Relaxed structures from a DFT study of the asymmetric 42° grain boundary (0 0 -1)/(0 2 -3) in FeB-type TiSi

They can include metastable forms and reference structures, such as a clean host or a free molecule. Learned potentials proposed many of the starting structures, and made any amorphous part.

A form of the boundary (100 Si and 100 Ti atoms), relaxed in r2SCAN:
200
Lattice="6.5063 0 0.003 0 14.6496 0.0056 2.6384 0.0184 31.0778" pbc="T T T"
Ti 5.381 2.734 0.63
Ti 5.364 6.423 0.626
Si 3.539 0.913 0.711
Si 3.56 4.585 0.748
Si 3.528 8.247 0.726
Ti 5.333 10.08 0.673
Si 3.519 11.891 0.713
Ti 5.36 13.728 0.656
Si 0.3 4.564 1.737
Si 0.318 0.904 1.77
Ti 2.071 6.433 1.817
Si 0.254 8.273 1.773
Si 0.272 11.892 1.807
Ti 2.1 13.715 1.827
Ti 2.155 2.744 1.88
Ti 2.087 10.058 1.868
Ti 4.441 0.91 3.07
Si 6.227 6.429 3.128
Ti 4.351 8.263 3.146
Ti 4.368 11.864 3.138
Si 6.26 2.734 3.195
Ti 4.449 4.651 3.212
Si 6.224 13.723 3.245
Si 6.164 10.085 3.272
Ti 1.262 4.518 4.242
Si 2.855 6.458 4.225
Si 2.968 13.686 4.195
Si 2.89 10.042 4.321
Ti 1.211 0.914 4.354
Si 3.136 2.814 4.356
Ti 0.976 8.27 4.388
Ti 1.066 11.878 4.457
Si 3.719 0.828 5.516
Si 5.862 5.613 5.473
Ti 5.556 2.907 5.647
Si 3.443 8.134 5.74
Ti 5.222 10.053 5.724
Si 3.503 11.877 5.665
Ti 5.367 13.61 5.688
Ti 3.474 4.923 6.152
Ti 1.491 6.793 6.616
Ti 1.999 13.645 6.659
Si 6.611 0.886 6.82
Ti 2.322 2.314 6.782
Si 0.984 4.352 6.848
Si 5.72 7.818 6.868
Ti 2.173 10.089 6.966
Si 6.613 11.842 7.07
Si 4.351 3.278 7.848
Si 3.98 0.186 7.879
Ti 5.629 5.569 8.089
Ti 4.27 12.188 8.121
Ti 3.497 7.657 8.318
Si 4.86 9.762 8.412
Si 1.689 0.653 8.498
Si 1.896 11.936 8.616
Ti 6.699 2.707 8.774
Ti 2.489 4.781 8.943
Ti 6.05 14.048 9.055
Si 1.039 6.789 9.225
Si 1.498 9.043 9.295
Ti 3.436 1.885 9.767
Ti 6.522 11.095 9.865
Si 4.871 3.898 10.044
Si 4.269 6.151 10.165
Ti 2.532 13.622 10.211
Ti 5.699 8.237 10.435
Ti 3.356 10.428 10.513
Si 0.971 0.933 10.66
Si 1.598 3.238 10.809
Si 4.799 12.539 10.907
Ti 6.683 5.294 11.156
Si 4.436 0.193 11.32
Ti 2.438 7.425 11.338
Si 1.039 9.515 11.691
Ti 5.733 2.328 11.824
Si 1.604 11.814 11.855
Ti 3.441 4.459 12.085
Ti 6.673 13.868 12.32
Si 4.854 6.558 12.42
Si 4.261 8.859 12.462
Ti 2.509 1.457 12.646
Ti 5.702 10.932 12.841
Si 7.563 3.551 13.086
Ti 3.442 13.093 13.146
Si 1.615 5.854 13.198
Ti 6.686 7.929 13.529
Si 4.869 0.529 13.637
Ti 2.46 10.093 13.779
Si 4.299 2.837 13.856
Ti 5.716 4.936 14.217
Si 7.553 12.173 14.173
Si 1.615 14.478 14.382
Ti 3.44 7.104 14.467
Ti 6.683 1.922 14.83
Si 4.858 9.194 14.78
Si 4.29 11.491 14.933
Ti 2.48 4.118 15.127
Ti 5.742 13.563 15.374
Si 7.546 6.193 15.483
Si 1.599 8.475 15.603
Ti 3.403 1.105 15.712
Ti 6.664 10.55 15.959
Si 4.855 3.177 16.153
Si 4.287 5.474 16.306
Ti 2.461 12.746 16.256
Ti 5.704 7.564 16.619
Si 7.529 0.19 16.704
Si 1.592 2.495 16.913
Ti 3.428 9.732 16.87
Si 4.846 11.831 17.23
Ti 6.685 4.575 17.307
Si 4.276 14.139 17.45
Ti 2.458 6.739 17.557
Ti 5.703 1.575 17.941
Si 7.53 8.814 17.888
Si 1.582 11.117 18
Ti 3.442 3.736 18.245
Ti 6.636 13.21 18.44
Si 4.884 5.809 18.624
Si 4.291 8.11 18.667
Ti 2.471 0.8 18.767
Ti 5.703 10.209 19.002
Si 7.541 2.854 19.231
Ti 3.412 12.34 19.262
Si 8.106 5.153 19.396
Ti 6.707 7.243 19.749
Si 4.708 14.475 19.767
Ti 2.461 9.374 19.931
Si 4.346 2.129 20.18
Si 7.547 11.43 20.278
Si 8.174 13.734 20.426
Ti 5.789 4.24 20.573
Ti 3.446 6.431 20.652
Ti 6.613 1.046 20.876
Si 4.876 8.517 20.921
Si 4.274 10.77 21.042
Ti 2.623 3.573 21.221
Ti 5.709 12.783 21.319
Si 7.646 5.625 21.791
Si 8.106 7.879 21.861
Ti 3.094 0.62 22.031
Ti 6.656 9.887 22.144
Ti 2.445 11.961 22.313
Si 7.248 2.732 22.471
Si 7.455 14.015 22.589
Si 4.284 4.906 22.675
Ti 5.648 7.011 22.768
Ti 4.875 2.48 22.966
Ti 3.515 9.099 22.997
Si 4.794 11.39 23.238
Si 5.165 14.482 23.208
Si 2.532 2.826 24.016
Ti 6.972 4.579 24.12
Si 3.425 6.849 24.219
Si 8.161 10.316 24.238
Ti 6.823 12.354 24.305
Si 2.534 13.782 24.267
Ti 7.145 1.023 24.427
Ti 7.654 7.875 24.471
Ti 5.67 9.745 24.935
Si 5.702 6.534 25.346
Ti 3.777 1.058 25.398
Si 5.641 2.791 25.422
Ti 3.922 4.615 25.363
Ti 3.589 11.761 25.439
Si 3.283 9.055 25.613
Si 5.425 13.84 25.571
Ti 8.078 2.79 26.63
Ti 8.169 6.398 26.698
Si 6.009 11.854 26.73
Ti 7.934 13.754 26.732
Si 6.255 4.626 26.765
Ti 7.882 10.149 26.845
Si 6.176 0.982 26.892
Si 6.289 8.21 26.861
Si 2.921 0.945 27.842
Si 2.981 4.583 27.815
Ti 4.777 2.804 27.949
Ti 4.794 6.405 27.94
Ti 4.695 10.017 27.874
Si 2.885 11.934 27.892
Si 2.918 8.239 27.958
Ti 4.704 13.758 28.016
Ti 7.058 4.61 29.219
Ti 6.99 11.924 29.206
Ti 7.045 0.953 29.26
Si 8.872 2.776 29.279
Si 8.891 6.395 29.313
Ti 7.074 8.235 29.269
Si 8.845 10.104 29.349
Si 8.827 13.764 29.316
Si 5.585 10.083 30.338
Ti 3.785 0.94 30.43
Si 5.625 2.777 30.374
Ti 3.812 4.588 30.413
Si 5.616 6.421 30.361
Si 5.606 13.755 30.375
Ti 3.78 8.245 30.461
Ti 3.764 11.934 30.456
